Relaxed crystal structures

Pr2ScGaO6 (P21/c), relaxed in r2SCAN:
{"group": "P2_1/n", "cell": {"a": 5.545, "b": 5.665, "c": 7.905, "beta": 89.74}, "sites": [["Pr", "4e", 0.9879, 0.047, 0.2495], ["Ga", "2c", 0.5, 0, 0.5], ["Sc", "2b", 0.5, 0, 0], ["O", "4e", 0.088, 0.4758, 0.2438], ["O", "4e", 0.7156, 0.2964, 0.0467], ["O", "4e", 0.7028, 0.2859, 0.4523]]}

Sr4Ga2HfWO12 (P4/m), relaxed in r2SCAN:
{"group": "P4/m", "cell": {"a": 5.586, "c": 7.95}, "sites": [["Sr", "4i", 0, 0.5, 0.242], ["Ga", "1a", 0, 0, 0], ["Ga", "1d", 0.5, 0.5, 0.5], ["W", "1b", 0, 0, 0.5], ["Hf", "1c", 0.5, 0.5, 0], ["O", "2g", 0, 0, 0.2603], ["O", "2h", 0.5, 0.5, 0.2619], ["O", "4j", 0.213, 0.2722, 0], ["O", "4k", 0.7247, 0.7923, 0.5]]}
